Relaxed surfaces of SbMg3Pd4 (Im-3m)

Miller indices refer to the conventional cell with roughly a = 6.4 Å. A slab's termination, or an adsorbate's site, needn't be the most stable one. Unless it was free, the lattice is the bulk crystal's, which may come from another functional.

A (110) slab (6 Mg, 8 Pd and 2 Sb atoms), relaxed in RPBE with the first 8 atoms held:
16
Lattice="5.6431 0 0 -1.881 5.3204 0 0 0 21.2314" pbc="T T F"
Mg 3.749 1.34 5.805
Mg 0.013 3.981 5.805
Pd 0.976 1.38 6.067
Pd 2.786 3.94 6.067
Sb 0 0 8.214
Pd 2.822 0 8.214
Pd -0.941 2.66 8.214
Mg 1.881 2.66 8.214
Pd 0.946 1.338 10.476
Mg 3.741 1.345 10.491
Mg 0.021 3.975 10.491
Pd 2.816 3.983 10.476
Pd 2.822 0 12.655
Pd -0.941 2.66 12.655
Mg 0 0 12.759
Sb 1.881 2.66 12.861

A (110) slab with H added as an adsorbate (1 H, 6 Mg, 8 Pd and 2 Sb atoms), relaxed in RPBE with the first 8 atoms held:
17
Lattice="5.6431 0 0 -1.881 5.3204 0 0 0 21.2314" pbc="T T F"
Mg 0 0 5.93
Sb 1.881 2.66 5.851
Pd 2.822 0 6.045
Pd -0.941 2.66 6.045
Pd 0.941 1.33 8.214
Mg 3.762 1.33 8.214
Mg 0 3.99 8.214
Pd 2.822 3.99 8.214
Sb -1.876 5.316 10.413
Mg 1.935 2.667 10.507
Pd 0.972 5.312 10.527
Pd -0.907 2.684 10.663
Pd 1.047 1.253 12.582
Pd 3.033 3.962 12.731
Mg 3.844 1.28 12.993
Mg 0.26 3.911 13.006
H 2.199 4.715 14.008

A (110) slab with H added as an adsorbate (1 H, 6 Mg, 8 Pd and 2 Sb atoms), relaxed in RPBE with the first 8 atoms held:
17
Lattice="5.6431 0 0 -1.881 5.3204 0 0 0 21.2314" pbc="T T F"
Mg 0 0 5.93
Sb 1.881 2.66 5.851
Pd 2.822 0 6.045
Pd -0.941 2.66 6.045
Pd 0.941 1.33 8.214
Mg 3.762 1.33 8.214
Mg 0 3.99 8.214
Pd 2.822 3.99 8.214
Sb 0 0 10.488
Mg 1.881 2.66 10.454
Pd 2.821 0 10.553
Pd -0.94 2.66 10.553
Pd 0.995 1.407 12.685
Pd 2.766 3.912 12.686
Mg 3.787 1.312 12.949
Mg -0.025 4.008 12.949
H 1.881 2.66 13.63

A (110) slab with CO added as an adsorbate (1 C, 6 Mg, 1 O, 8 Pd and 2 Sb atoms), relaxed in RPBE with the first 8 atoms held:
18
Lattice="5.6431 0 0 -1.881 5.3204 0 0 0 21.2314" pbc="T T F"
Mg 0 0 5.93
Sb 1.881 2.66 5.851
Pd 2.822 0 6.045
Pd -0.941 2.66 6.045
Pd 0.941 1.33 8.214
Mg 3.762 1.33 8.214
Mg 0 3.99 8.214
Pd 2.822 3.99 8.214
Sb 3.753 5.309 10.437
Mg 1.908 2.698 10.496
Pd 2.854 0.01 10.565
Pd -0.943 2.694 10.566
Pd 0.954 1.349 12.576
Mg 3.71 1.421 12.86
Mg 0.102 3.972 12.86
Pd 2.909 4.115 12.889
C 3.079 4.356 14.785
O 3.129 4.427 15.943

A (110) slab with CO added as an adsorbate (1 C, 6 Mg, 1 O, 8 Pd and 2 Sb atoms), relaxed in RPBE with the first 8 atoms held:
18
Lattice="5.6431 0 0 -1.881 5.3204 0 0 0 21.2314" pbc="T T F"
Mg 0 0 5.93
Sb 1.881 2.66 5.851
Pd 2.822 0 6.045
Pd -0.941 2.66 6.045
Pd 0.941 1.33 8.214
Mg 3.762 1.33 8.214
Mg 0 3.99 8.214
Pd 2.822 3.99 8.214
Sb 5.642 0.001 10.471
Mg 1.878 2.662 10.453
Pd 2.82 0.003 10.62
Pd 4.699 2.661 10.62
Pd 1.051 1.488 12.777
Pd 2.709 3.832 12.778
Mg 3.905 1.228 12.954
Mg -0.145 4.092 12.952
C 1.89 2.652 14.267
O 1.894 2.649 15.455

A (110) slab (6 Mg, 8 Pd and 2 Sb atoms), relaxed in RPBE with the first 8 atoms held:
16
Lattice="5.6431 0 0 -1.881 5.3204 0 0 0 21.2314" pbc="T T F"
Mg 0 0 5.93
Sb 1.881 2.66 5.851
Pd 2.822 0 6.045
Pd -0.941 2.66 6.045
Pd 0.941 1.33 8.214
Mg 3.762 1.33 8.214
Mg 0 3.99 8.214
Pd 2.822 3.99 8.214
Sb 0 0 10.487
Pd 2.821 0 10.528
Pd -0.941 2.66 10.528
Mg 1.88 2.66 10.457
Pd 0.98 1.385 12.637
Pd 2.783 3.937 12.636
Mg 3.748 1.341 12.924
Mg 0.013 3.981 12.924
